Relaxed structures: P-3m1 Cs2PtC2(10-10) on Cmcm Ta3N5(001)

2 cells of Cs2PtC2(10-10) on 3 of Ta3N5(001), with [1-213] along [310]; the film is strained by +3.1% and −1.5% in the plane and −0.6% along its normal. The learned potential PET-MAD placed the film on the substrate, for up to three pairs of terminations. DFT then relaxed up to 6 Å on each side of the interface, with the rest of the substrate held and the rest of the film rigid, and the same atoms of each slab alone.

The interface (20 C, 20 Cs, 75 N, 10 Pt and 45 Ta atoms), relaxed in r2SCAN+rVV10:
170
Lattice="5.811 5.1202 0 -5.811 5.1202 0 0 0 61.44" pbc="T T F"
N -1.94 2.02 6.577
N 1.934 2.02 6.577
N -0.003 7.14 6.577
Ta -0.003 1.461 6.843
Ta -1.94 6.581 6.843
Ta 1.934 6.581 6.843
N -1.939 4.817 7.3
N 1.935 4.817 7.3
N -0.002 9.937 7.3
Ta -1.938 3.241 8.403
Ta 1.936 3.241 8.403
Ta -0.001 8.361 8.403
N -0.001 2.507 8.512
N -1.938 7.627 8.512
N 1.936 7.627 8.512
N -1.935 4.658 9.911
N 1.939 4.658 9.911
N 0.002 9.778 9.911
N -1.938 1.987 10.314
N 1.937 1.987 10.314
N -0.001 7.107 10.314
Ta 0.002 1.381 10.512
Ta -1.935 6.501 10.512
Ta 1.939 6.501 10.512
Ta -1.937 3.752 11.724
Ta 1.937 3.752 11.724
Ta 0 8.872 11.724
N 0 3.158 11.864
N -1.937 8.278 11.864
N 1.937 8.278 11.864
N 0 0.482 12.332
N -1.937 5.602 12.332
N 1.937 5.602 12.332
Ta 0 2.016 13.676
N -1.937 2.694 13.676
N 1.937 2.694 13.676
Ta -1.937 7.136 13.676
Ta 1.937 7.136 13.676
N 0 7.814 13.676
N 0 0.482 15.02
N -1.937 5.602 15.02
N 1.937 5.602 15.02
N 0 3.158 15.487
N -1.937 8.278 15.487
N 1.937 8.278 15.487
Ta -1.937 3.752 15.627
Ta 1.937 3.752 15.627
Ta 0 8.872 15.627
Ta 0 1.369 16.86
Ta -1.937 6.489 16.86
Ta 1.937 6.489 16.86
N -1.937 1.963 17
N 1.937 1.963 17
N 0 7.083 17
N -1.937 4.639 17.468
N 1.937 4.639 17.468
N 0 9.759 17.468
N 0 2.426 18.812
Ta -1.937 3.104 18.812
Ta 1.937 3.104 18.812
N -1.937 7.547 18.812
N 1.937 7.547 18.812
Ta 0 8.224 18.812
N -1.937 4.639 20.156
N 1.937 4.639 20.156
N 0 9.759 20.156
N -1.937 1.963 20.623
N 1.937 1.963 20.623
N 0 7.083 20.623
Ta 0 1.369 20.763
Ta -1.937 6.489 20.763
Ta 1.937 6.489 20.763
Ta -1.937 3.752 21.996
Ta 1.937 3.752 21.996
Ta 0 8.872 21.996
N 0 3.158 22.136
N -1.937 8.278 22.136
N 1.937 8.278 22.136
N 0 0.482 22.604
N -1.937 5.602 22.604
N 1.937 5.602 22.604
Ta 0 2.016 23.948
N -1.937 2.694 23.948
N 1.937 2.694 23.948
Ta -1.937 7.136 23.948
Ta 1.937 7.136 23.948
N 0 7.814 23.948
N 0 0.482 25.292
N -1.937 5.602 25.292
N 1.937 5.602 25.292
N 0 3.158 25.759
N -1.937 8.278 25.759
N 1.937 8.278 25.759
Ta -1.937 3.752 25.899
Ta 1.937 3.752 25.899
Ta 0 8.872 25.899
Ta -0.004 1.391 27.105
Ta -1.933 6.511 27.105
Ta 1.937 6.49 27.091
N -1.922 1.97 27.295
N 1.937 1.987 27.319
N -0.015 7.09 27.295
N 1.937 4.64 27.729
N -1.939 4.66 27.717
N 0.002 9.781 27.717
N 1.937 7.694 28.959
N -0.018 2.438 29.196
Ta 1.937 3.118 29.217
Ta -1.895 3.263 29.176
N -1.918 7.558 29.196
Ta -0.042 8.383 29.176
N 1.937 4.621 30.377
N -1.854 4.78 30.408
N -0.083 9.9 30.408
Ta 1.937 6.472 30.498
Ta -0.082 1.407 30.948
N -2.07 1.982 30.929
Ta -1.854 6.527 30.948
N 0.133 7.103 30.929
N 1.937 1.842 31.056
Cs -3.873 4.028 32.555
Cs 1.939 4.021 33.125
Pt -0.808 1.552 33.76
Pt -1.126 6.672 33.758
C -1.021 3.487 33.901
C -1.138 4.734 33.865
C 5.015 4.734 33.867
C -0.913 8.607 33.902
Cs 1.944 6.879 35.488
Cs -3.869 6.249 35.574
Cs -0.869 4.209 37.103
Cs 4.771 4.212 37.106
Pt 2.006 2.856 38.722
C -3.881 4.793 38.715
C 1.93 4.793 38.715
C -3.723 6.043 38.729
C 2.088 6.043 38.729
Pt 2.006 7.976 38.722
Cs -0.863 1.434 40.333
Cs -0.863 6.554 40.333
Cs -3.82 4.302 41.963
Cs 1.991 4.302 41.963
C -0.818 0.923 43.583
Pt -0.899 2.856 43.577
C -0.975 4.793 43.569
C 4.836 4.793 43.569
C -0.818 6.043 43.583
Pt -0.899 7.976 43.577
Cs -3.768 6.554 45.187
Cs 2.043 6.554 45.187
Cs -0.914 4.302 46.817
Cs -0.914 9.422 46.817
Pt 2.006 2.856 48.431
C -3.881 4.793 48.423
C 1.93 4.793 48.423
C -3.723 6.043 48.437
C 2.088 6.043 48.437
Pt 2.006 7.976 48.431
Cs -0.863 1.434 50.041
Cs -0.863 6.554 50.041
Cs -3.769 4.382 51.598
Cs 2.042 4.382 51.598
C -0.88 1.358 53.256
Pt -0.883 3.284 53.275
C -0.879 5.215 53.267
C 4.932 5.215 53.267
C -0.88 6.478 53.256
Pt -0.883 8.405 53.275
Cs -3.789 6.553 54.81
Cs 2.022 6.553 54.81

The strained slab of P-3m1 Cs2PtC2(10-10) alone (20 C, 20 Cs and 10 Pt atoms), relaxed in r2SCAN+rVV10:
50
Lattice="5.811 5.1202 0 -5.811 5.1202 0 0 0 35.84" pbc="T T F"
Cs -3.937 4.095 6.773
Cs 1.872 4.076 6.773
Pt -1.022 2.337 8.223
C -1.026 4.269 8.224
C 4.783 4.269 8.222
C -1.024 5.525 8.215
C 4.79 5.525 8.216
Pt -1.026 7.457 8.22
Cs -3.905 6.38 9.888
Cs 1.905 6.38 9.884
Cs -0.966 4.132 11.436
Cs -0.966 9.254 11.434
Pt 2.014 2.814 13.049
C -3.873 4.751 13.041
C 1.938 4.751 13.041
Pt 2.014 7.934 13.049
C -3.716 6.001 13.055
C 2.095 6.001 13.055
Cs -0.855 1.392 14.659
Cs -0.855 6.512 14.659
Cs -3.812 4.26 16.289
Cs 1.999 4.26 16.289
C -0.81 0.881 17.909
Pt -0.892 2.814 17.903
C -0.967 4.751 17.895
C 4.843 4.751 17.895
C -0.81 6.001 17.909
Pt -0.892 7.934 17.903
Cs -3.761 6.512 19.514
Cs 2.05 6.512 19.514
Cs -0.907 4.26 21.143
Cs -0.907 9.38 21.143
C -3.873 4.751 22.749
C 1.938 4.751 22.749
Pt 2.014 2.814 22.757
C -3.716 6.001 22.764
C 2.095 6.001 22.764
Pt 2.014 7.934 22.757
Cs -0.855 1.392 24.368
Cs -0.855 6.512 24.368
Cs -3.762 4.34 25.925
Cs 2.049 4.34 25.925
C -0.873 1.316 27.582
Pt -0.875 3.242 27.601
C -0.872 5.173 27.593
C 4.939 5.173 27.593
C -0.873 6.436 27.582
Pt -0.875 8.362 27.601
Cs -3.782 6.511 29.136
Cs 2.029 6.511 29.136
